Relaxed structures from a DFT study of H2O adsorbed on bare Ru(0001)

They can include metastable forms and reference structures, such as a clean host or a free molecule. Learned potentials proposed many of the starting structures, and made any amorphous part.

A slab (H2ORu64), relaxed in r2SCAN+rVV10 with the first 32 atoms held:
67
Lattice="10.788 0 0 -5.394 9.3427 0 0 0 23" pbc="T T F"
Ru 0 1.557 5
Ru 2.697 1.557 5
Ru 5.394 1.557 5
Ru 8.091 1.557 5
Ru -1.349 3.893 5
Ru 1.349 3.893 5
Ru 4.045 3.893 5
Ru 6.743 3.893 5
Ru -2.697 6.229 5
Ru 0 6.229 5
Ru 2.697 6.229 5
Ru 5.394 6.229 5
Ru -4.045 8.564 5
Ru -1.349 8.564 5
Ru 1.349 8.564 5
Ru 4.045 8.564 5
Ru 1.349 0.779 7.126
Ru 4.045 0.779 7.126
Ru 6.743 0.779 7.126
Ru 9.44 0.779 7.126
Ru 0 3.114 7.126
Ru 2.697 3.114 7.126
Ru 5.394 3.114 7.126
Ru 8.091 3.114 7.126
Ru -1.349 5.45 7.126
Ru 1.349 5.45 7.126
Ru 4.045 5.45 7.126
Ru 6.743 5.45 7.126
Ru -2.697 7.786 7.126
Ru 0 7.786 7.126
Ru 2.697 7.786 7.126
Ru 5.394 7.786 7.126
Ru 0.011 1.552 9.239
Ru 5.404 1.553 9.242
Ru 8.101 1.55 9.248
Ru -1.338 3.887 9.248
Ru 6.75 3.887 9.249
Ru -2.688 6.222 9.242
Ru 0.011 6.222 9.248
Ru 2.708 6.223 9.242
Ru 5.403 6.222 9.25
Ru -4.035 8.56 9.248
Ru -1.34 8.561 9.247
Ru 1.359 8.559 9.247
Ru 4.053 8.56 9.246
Ru 2.707 1.551 9.251
Ru 1.358 3.889 9.251
Ru 4.056 3.889 9.251
Ru 1.344 0.752 11.292
Ru 4.06 0.754 11.291
Ru 6.742 0.778 11.299
Ru 9.454 0.782 11.3
Ru -0.018 3.113 11.29
Ru 2.707 3.114 11.332
Ru 5.42 3.111 11.292
Ru 8.098 3.108 11.298
Ru -1.338 5.443 11.297
Ru 6.746 5.445 11.296
Ru 1.34 5.467 11.291
Ru 4.063 5.467 11.293
Ru -2.692 7.789 11.297
Ru 0.007 7.785 11.297
Ru 2.701 7.776 11.299
Ru 5.398 7.786 11.297
O 2.702 3.109 13.597
H 2.651 2.17 13.834
H 1.843 3.487 13.837

A slab (H2ORu64), relaxed in r2SCAN+rVV10 with the first 32 atoms held:
67
Lattice="10.788 0 0 -5.394 9.3427 0 0 0 23" pbc="T T F"
Ru 0 1.557 5
Ru 2.697 1.557 5
Ru 5.394 1.557 5
Ru 8.091 1.557 5
Ru -1.349 3.893 5
Ru 1.349 3.893 5
Ru 4.045 3.893 5
Ru 6.743 3.893 5
Ru -2.697 6.229 5
Ru 0 6.229 5
Ru 2.697 6.229 5
Ru 5.394 6.229 5
Ru -4.045 8.564 5
Ru -1.349 8.564 5
Ru 1.349 8.564 5
Ru 4.045 8.564 5
Ru 1.349 0.779 7.126
Ru 4.045 0.779 7.126
Ru 6.743 0.779 7.126
Ru 9.44 0.779 7.126
Ru 0 3.114 7.126
Ru 2.697 3.114 7.126
Ru 5.394 3.114 7.126
Ru 8.091 3.114 7.126
Ru -1.349 5.45 7.126
Ru 1.349 5.45 7.126
Ru 4.045 5.45 7.126
Ru 6.743 5.45 7.126
Ru -2.697 7.786 7.126
Ru 0 7.786 7.126
Ru 2.697 7.786 7.126
Ru 5.394 7.786 7.126
Ru 0.009 1.55 9.25
Ru 2.706 1.552 9.243
Ru 5.403 1.55 9.248
Ru 8.102 1.551 9.242
Ru 1.359 3.889 9.249
Ru 4.052 3.887 9.25
Ru 6.753 3.887 9.246
Ru -2.687 6.223 9.247
Ru 0.01 6.222 9.241
Ru 2.706 6.222 9.247
Ru 5.404 6.223 9.243
Ru -1.338 8.56 9.248
Ru 1.356 8.56 9.246
Ru 4.056 8.559 9.246
Ru -1.339 3.887 9.253
Ru -4.037 8.562 9.25
Ru 1.361 0.755 11.292
Ru 4.046 0.778 11.298
Ru 6.755 0.782 11.3
Ru 9.431 0.755 11.291
Ru 0.005 3.111 11.333
Ru 2.724 3.116 11.292
Ru 5.4 3.109 11.298
Ru 8.073 3.11 11.291
Ru 4.047 5.446 11.296
Ru 6.752 5.444 11.296
Ru -1.354 5.467 11.291
Ru 1.365 5.469 11.291
Ru -2.689 7.784 11.298
Ru 0.004 7.772 11.3
Ru 2.699 7.785 11.297
Ru 5.398 7.787 11.296
O 0.019 3.101 13.595
H -0.822 2.683 13.836
H -0.07 4.033 13.845

A slab (H2ORu64), relaxed in r2SCAN+rVV10 with the first 32 atoms held:
67
Lattice="10.788 0 0 -5.394 9.3427 0 0 0 23" pbc="T T F"
Ru 0 1.557 5
Ru 2.697 1.557 5
Ru 5.394 1.557 5
Ru 8.091 1.557 5
Ru -1.349 3.893 5
Ru 1.349 3.893 5
Ru 4.045 3.893 5
Ru 6.743 3.893 5
Ru -2.697 6.229 5
Ru 0 6.229 5
Ru 2.697 6.229 5
Ru 5.394 6.229 5
Ru -4.045 8.564 5
Ru -1.349 8.564 5
Ru 1.349 8.564 5
Ru 4.045 8.564 5
Ru 1.349 0.779 7.126
Ru 4.045 0.779 7.126
Ru 6.743 0.779 7.126
Ru 9.44 0.779 7.126
Ru 0 3.114 7.126
Ru 2.697 3.114 7.126
Ru 5.394 3.114 7.126
Ru 8.091 3.114 7.126
Ru -1.349 5.45 7.126
Ru 1.349 5.45 7.126
Ru 4.045 5.45 7.126
Ru 6.743 5.45 7.126
Ru -2.697 7.786 7.126
Ru 0 7.786 7.126
Ru 2.697 7.786 7.126
Ru 5.394 7.786 7.126
Ru 2.708 1.553 9.249
Ru 8.101 1.551 9.247
Ru -1.338 3.887 9.246
Ru 1.359 3.886 9.241
Ru 4.055 3.886 9.246
Ru 6.752 3.887 9.243
Ru 0.01 6.224 9.247
Ru 2.705 6.224 9.246
Ru 5.404 6.224 9.246
Ru -4.036 8.557 9.249
Ru -1.339 8.559 9.243
Ru 1.358 8.558 9.247
Ru 4.057 8.559 9.241
Ru 0.01 1.552 9.254
Ru 5.401 1.551 9.25
Ru -2.688 6.226 9.25
Ru 1.354 0.776 11.332
Ru 4.073 0.78 11.292
Ru 6.748 0.773 11.298
Ru 9.422 0.775 11.291
Ru -0.005 3.132 11.291
Ru 2.714 3.133 11.291
Ru 5.396 3.11 11.296
Ru 8.101 3.109 11.296
Ru -1.34 5.448 11.298
Ru 1.353 5.437 11.3
Ru 4.048 5.449 11.297
Ru 6.747 5.451 11.296
Ru -2.685 7.762 11.292
Ru 0.001 7.785 11.298
Ru 2.71 7.789 11.3
Ru 5.386 7.761 11.291
O 1.368 0.767 13.595
H 0.531 0.344 13.84
H 1.273 1.7 13.841

A slab (H2ORu64), relaxed in rev-vdW-DF2 with the first 32 atoms held:
67
Lattice="10.8452 0 0 -5.4226 9.3922 0 0 0 23.1219" pbc="T T F"
Ru 0 1.565 5.027
Ru 2.711 1.565 5.027
Ru 5.423 1.565 5.027
Ru 8.134 1.565 5.027
Ru -1.356 3.914 5.027
Ru 1.356 3.914 5.027
Ru 4.066 3.914 5.027
Ru 6.779 3.914 5.027
Ru -2.711 6.262 5.027
Ru 0 6.262 5.027
Ru 2.711 6.262 5.027
Ru 5.423 6.262 5.027
Ru -4.066 8.609 5.027
Ru -1.356 8.609 5.027
Ru 1.356 8.609 5.027
Ru 4.066 8.609 5.027
Ru 1.356 0.783 7.164
Ru 4.066 0.783 7.164
Ru 6.779 0.783 7.164
Ru 9.49 0.783 7.164
Ru 0 3.131 7.164
Ru 2.711 3.131 7.164
Ru 5.423 3.131 7.164
Ru 8.134 3.131 7.164
Ru -1.356 5.479 7.164
Ru 1.356 5.479 7.164
Ru 4.066 5.479 7.164
Ru 6.779 5.479 7.164
Ru -2.711 7.827 7.164
Ru 0 7.827 7.164
Ru 2.711 7.827 7.164
Ru 5.423 7.827 7.164
Ru 0.007 1.562 9.302
Ru 2.721 1.562 9.298
Ru 5.427 1.56 9.298
Ru 8.143 1.561 9.294
Ru -1.347 3.908 9.294
Ru 1.364 3.908 9.29
Ru 4.074 3.908 9.294
Ru 6.786 3.909 9.291
Ru -2.705 6.261 9.297
Ru 0.008 6.258 9.295
Ru 2.717 6.258 9.294
Ru 5.431 6.258 9.294
Ru -4.059 8.603 9.298
Ru -1.349 8.606 9.291
Ru 1.363 8.604 9.295
Ru 4.076 8.605 9.29
Ru 1.359 0.781 11.392
Ru 4.092 0.784 11.354
Ru 6.782 0.778 11.358
Ru 9.471 0.779 11.353
Ru -0.006 3.149 11.353
Ru 2.725 3.149 11.354
Ru 5.423 3.128 11.357
Ru 8.141 3.127 11.357
Ru -1.349 5.478 11.358
Ru 1.358 5.468 11.361
Ru 4.068 5.478 11.358
Ru 6.781 5.48 11.357
Ru -2.7 7.805 11.354
Ru -0.001 7.827 11.359
Ru 2.722 7.83 11.361
Ru 5.413 7.805 11.353
O 1.351 0.774 13.671
H 0.506 0.332 13.898
H 1.229 1.717 13.909

A slab (H2ORu64), relaxed in vdW-DF2 with the first 32 atoms held:
67
Lattice="11.1785 0 0 -5.5893 9.6809 0 0 0 23.8326" pbc="T T F"
Ru 0 1.613 5.181
Ru 2.795 1.613 5.181
Ru 5.589 1.613 5.181
Ru 8.384 1.613 5.181
Ru -1.398 4.034 5.181
Ru 1.398 4.034 5.181
Ru 4.191 4.034 5.181
Ru 6.987 4.034 5.181
Ru -2.795 6.455 5.181
Ru 0 6.455 5.181
Ru 2.795 6.455 5.181
Ru 5.589 6.455 5.181
Ru -4.191 8.874 5.181
Ru -1.398 8.874 5.181
Ru 1.398 8.874 5.181
Ru 4.191 8.874 5.181
Ru 1.398 0.807 7.384
Ru 4.191 0.807 7.384
Ru 6.987 0.807 7.384
Ru 9.782 0.807 7.384
Ru 0 3.227 7.384
Ru 2.795 3.227 7.384
Ru 5.589 3.227 7.384
Ru 8.384 3.227 7.384
Ru -1.398 5.647 7.384
Ru 1.398 5.647 7.384
Ru 4.191 5.647 7.384
Ru 6.987 5.647 7.384
Ru -2.795 8.068 7.384
Ru 0 8.068 7.384
Ru 2.795 8.068 7.384
Ru 5.589 8.068 7.384
Ru 0.007 1.609 9.59
Ru 2.801 1.61 9.586
Ru 5.592 1.609 9.582
Ru 8.392 1.61 9.579
Ru -1.39 4.029 9.579
Ru 1.405 4.029 9.575
Ru 4.198 4.029 9.579
Ru 6.993 4.03 9.576
Ru -2.789 6.454 9.583
Ru 0.008 6.451 9.58
Ru 2.8 6.451 9.579
Ru 5.597 6.451 9.579
Ru -4.186 8.87 9.586
Ru -1.392 8.871 9.576
Ru 1.404 8.869 9.58
Ru 4.2 8.871 9.575
Ru 1.399 0.805 11.744
Ru 4.219 0.809 11.7
Ru 6.99 0.802 11.704
Ru 9.76 0.804 11.699
Ru -0.008 3.247 11.699
Ru 2.81 3.248 11.699
Ru 5.589 3.224 11.703
Ru 8.391 3.223 11.703
Ru -1.391 5.647 11.704
Ru 1.4 5.636 11.707
Ru 4.192 5.647 11.703
Ru 6.989 5.649 11.703
Ru -2.783 8.043 11.7
Ru 5.579 8.044 11.699
Ru -0.002 8.069 11.705
Ru 2.805 8.071 11.707
O 1.427 0.788 14.146
H 0.569 0.423 14.435
H 1.426 1.72 14.434

A slab (H2ORu64), relaxed in RPBE with the first 32 atoms held:
67
Lattice="10.939 0 0 -5.4695 9.4735 0 0 0 23.322" pbc="T T F"
Ru 0 1.579 5.07
Ru 2.735 1.579 5.07
Ru 5.47 1.579 5.07
Ru 8.204 1.579 5.07
Ru -1.368 3.947 5.07
Ru 1.368 3.947 5.07
Ru 4.102 3.947 5.07
Ru 6.837 3.947 5.07
Ru -2.735 6.316 5.07
Ru 0 6.316 5.07
Ru 2.735 6.316 5.07
Ru 5.469 6.316 5.07
Ru -4.102 8.684 5.07
Ru -1.368 8.684 5.07
Ru 1.368 8.684 5.07
Ru 4.102 8.684 5.07
Ru 1.368 0.79 7.226
Ru 4.102 0.79 7.226
Ru 6.837 0.79 7.226
Ru 9.572 0.79 7.226
Ru 0 3.158 7.226
Ru 2.735 3.158 7.226
Ru 5.469 3.158 7.226
Ru 8.204 3.158 7.226
Ru -1.368 5.526 7.226
Ru 1.368 5.526 7.226
Ru 4.102 5.526 7.226
Ru 6.837 5.526 7.226
Ru -2.735 7.895 7.226
Ru 0 7.895 7.226
Ru 2.735 7.895 7.226
Ru 5.47 7.895 7.226
Ru 0.009 1.574 9.385
Ru 2.743 1.575 9.381
Ru 5.474 1.574 9.378
Ru 8.213 1.574 9.374
Ru -1.359 3.942 9.375
Ru 1.376 3.942 9.371
Ru 4.11 3.942 9.375
Ru 6.845 3.943 9.372
Ru -2.728 6.314 9.379
Ru 0.009 6.312 9.375
Ru 2.741 6.312 9.374
Ru 5.478 6.312 9.375
Ru -4.094 8.68 9.382
Ru -1.36 8.68 9.373
Ru 1.375 8.678 9.375
Ru 4.112 8.68 9.371
Ru 4.128 0.791 11.447
Ru 9.553 0.785 11.446
Ru -0.005 3.176 11.447
Ru 2.749 3.177 11.446
Ru -2.722 7.872 11.448
Ru 5.46 7.874 11.447
Ru 1.37 0.787 11.496
Ru 6.842 0.785 11.452
Ru 5.47 3.155 11.451
Ru 8.212 3.154 11.45
Ru -1.36 5.525 11.452
Ru 1.37 5.515 11.454
Ru 4.103 5.525 11.451
Ru 6.84 5.527 11.451
Ru 0 7.895 11.452
Ru 2.746 7.898 11.454
O 1.376 0.795 13.896
H 0.462 0.524 14.102
H 1.4 1.751 14.09
